Relaxed structures: Pnma CaTiO3(100) on P42/mnm TiO2(100)

1 cell of CaTiO3(100) on 3 of TiO2(100), with [001] along [01-1]; the film is strained by +4.6% and −4.8% in the plane and +0.1% along its normal. The learned potential PET-MAD placed the film on the substrate, for up to three pairs of terminations. DFT then relaxed up to 6 Å on each side of the interface, with the rest of the substrate held and the rest of the film rigid, and the same atoms of each slab alone.

The interface (14 Ca, 90 O and 38 Ti atoms), relaxed in r2SCAN+rVV10:
142
Lattice="2.9574 4.5875 0 -5.9148 4.5875 0 0 0 50.4" pbc="T T F"
O -0.002 1.715 6.703
O -2.959 6.302 6.703
O -0.002 6.302 6.703
Ti -1.482 2.211 7.677
Ti -4.44 6.798 7.677
Ti -1.482 6.798 7.677
O -2.955 3.413 8.459
O 0.003 3.413 8.459
O -2.955 8 8.459
O -4.435 5.592 9.046
O -1.478 5.592 9.046
O 1.48 5.592 9.046
Ti -2.967 4.555 9.919
Ti -0.01 4.555 9.919
Ti -2.967 9.142 9.919
O -4.437 3.74 10.814
O -1.479 3.74 10.814
O 1.478 3.74 10.814
O 0 1.45 11.328
O -2.957 6.037 11.328
O 0.001 6.037 11.328
Ti -1.479 2.294 12.233
Ti 1.479 2.294 12.233
Ti -1.479 6.881 12.233
O -2.957 3.192 13.131
O 0 3.192 13.131
O -2.957 7.779 13.131
O -4.436 5.485 13.629
O -1.479 5.485 13.629
O 1.479 5.485 13.629
Ti 0 0 14.527
Ti -2.957 4.587 14.527
Ti 0 4.588 14.527
O -4.436 3.689 15.424
O -1.479 3.689 15.424
O 1.479 3.689 15.424
O 0 1.396 15.922
O -2.957 5.983 15.922
O 0 5.983 15.922
Ti -1.479 2.294 16.82
Ti 1.479 2.294 16.82
Ti -1.479 6.881 16.82
O -2.957 3.192 17.718
O 0 3.192 17.718
O -2.957 7.779 17.718
O -4.436 5.485 18.216
O -1.479 5.485 18.216
O 1.479 5.485 18.216
Ti 0 0 19.114
Ti -2.957 4.587 19.114
Ti 0 4.588 19.114
O -4.441 3.69 19.995
O -1.471 3.713 20.024
O 1.476 3.694 20.003
O -0.033 1.403 20.521
O -2.949 5.976 20.506
O 0.024 5.986 20.538
Ti 1.43 2.222 21.321
Ti -1.415 6.837 21.382
Ti -1.515 2.425 21.531
O 0.013 3.201 22.337
O -3.006 3.261 22.274
O -2.937 7.783 22.261
O -4.43 5.543 22.75
O -1.411 5.569 22.896
O 1.455 5.596 22.909
Ti -2.966 9.075 23.497
Ti 0.056 4.549 23.797
Ti -2.955 4.848 23.808
O 1.624 3.789 24.542
O -1.741 3.546 24.571
O -4.56 4.208 24.871
O -2.966 6.198 25.051
O -0.196 5.136 25.543
O 0.076 1.943 26.085
Ti -1.182 3.553 26.416
Ti -4.217 5.729 26.398
Ca -1.244 6.987 26.383
Ca 1.737 4.649 26.674
O -2.586 4.572 26.887
O -2.08 2.127 27.602
O -4.938 4.342 27.599
O -3.76 6.968 27.768
O -0.239 4.183 27.996
Ca -2.587 4.527 29.12
Ti 0.308 5.728 29.111
O -1.428 6.531 29.092
Ti -2.675 8.048 29.135
Ca 0.269 2.329 29.308
O 2.005 4.886 29.268
O -2.124 2.587 30.324
O -4.531 4.424 30.35
O -3.569 7.083 30.629
O -0.191 4.496 30.669
Ca -1.231 6.877 31.644
O 0.007 1.87 31.749
Ti -1.218 3.383 31.854
Ti -4.176 5.675 31.853
O -2.441 4.889 31.952
Ca 1.752 4.472 32.061
O -2.311 2.263 33.03
O -4.778 4.176 33.01
O -0.345 4.176 33.419
O -3.79 6.852 33.396
Ca -2.684 4.471 34.371
O 1.994 4.888 34.474
Ti 0.26 5.676 34.579
Ti -2.696 7.97 34.578
O -1.471 6.458 34.678
Ca 0.249 2.29 34.786
O -2.091 2.586 35.734
O -4.561 4.498 35.757
O -0.123 4.499 36.124
O -3.569 7.172 36.144
Ca -1.231 6.877 37.096
O 0.007 1.87 37.2
Ti -1.218 3.383 37.305
Ti -4.176 5.675 37.304
O -2.441 4.889 37.403
Ca 1.752 4.472 37.512
O -2.311 2.263 38.481
O -4.778 4.176 38.461
O -3.809 6.867 38.845
O -0.339 4.154 38.882
Ca -2.698 4.404 39.766
O 1.985 4.887 39.943
Ti -2.748 7.897 40.044
Ti 0.231 5.579 40.055
O -1.463 6.494 40.112
Ca 0.251 2.255 40.255
O -4.544 4.616 41.147
O -2.001 2.582 41.16
O -0.226 4.631 41.594
O -3.522 7.216 41.598
Ca -1.369 6.684 42.567
Ti -1.449 3.133 42.811
Ti -4.296 5.356 42.789
O 0.265 2.278 43.004
Ca 1.561 4.367 42.976
O -2.514 4.795 43.128
O -2.342 1.93 43.706
O -5.165 4.135 43.679

The strained slab of Pnma CaTiO3(100) alone (14 Ca, 42 O and 14 Ti atoms), relaxed in r2SCAN+rVV10:
70
Lattice="2.9574 4.5875 0 -5.9148 4.5875 0 0 0 32" pbc="T T F"
O -0.098 4.792 6.871
O -3.203 7.184 6.902
O 0.062 1.924 7.449
O -2.693 4.477 7.623
Ca -1.068 6.923 7.627
Ti -0.99 3.59 7.768
Ti -4.071 5.965 7.794
Ca 1.873 4.625 8.025
O -2.208 2.1 8.977
O -4.845 4.107 8.971
O -0.422 4.148 9.413
O -3.829 6.723 9.431
Ca -2.698 4.47 10.295
O 1.983 4.832 10.487
Ti 0.286 5.747 10.526
Ti -2.649 8.017 10.54
O -1.473 6.425 10.611
Ca 0.25 2.335 10.817
O -2.114 2.583 11.69
O -4.537 4.446 11.725
O -0.126 4.448 12.096
O -3.568 7.131 12.124
Ca -1.227 6.878 13.065
O 0.011 1.871 13.169
Ti -1.213 3.384 13.274
Ti -4.172 5.676 13.273
O -2.437 4.89 13.372
Ca 1.756 4.473 13.481
O -4.774 4.177 14.43
O -2.306 2.264 14.45
O -0.341 4.177 14.839
O -3.785 6.853 14.816
Ca -2.68 4.472 15.791
O 1.998 4.889 15.894
Ti 0.265 5.677 15.999
Ti -2.692 7.971 15.998
O -1.467 6.459 16.099
Ca 0.253 2.291 16.206
O -2.087 2.587 17.154
O -4.556 4.499 17.177
O -0.119 4.5 17.544
O -3.564 7.173 17.564
Ca -1.227 6.878 18.516
O 0.011 1.871 18.62
Ti -1.213 3.384 18.725
Ti -4.172 5.676 18.724
O -2.437 4.89 18.823
Ca 1.756 4.473 18.932
O -2.306 2.264 19.901
O -4.774 4.177 19.881
O -0.334 4.155 20.302
O -3.805 6.868 20.265
Ca -2.694 4.405 21.186
O 1.99 4.888 21.363
Ti 0.235 5.58 21.475
O -1.459 6.495 21.532
Ti -2.744 7.898 21.464
Ca 0.255 2.256 21.675
O -1.997 2.583 22.58
O -4.54 4.617 22.567
O -0.222 4.633 23.014
O -3.518 7.218 23.018
Ca -1.365 6.685 23.988
Ti -1.445 3.134 24.231
Ti -4.292 5.357 24.209
O 0.269 2.279 24.424
Ca 1.565 4.368 24.396
O -2.51 4.796 24.548
O -2.338 1.931 25.126
O -5.16 4.136 25.099
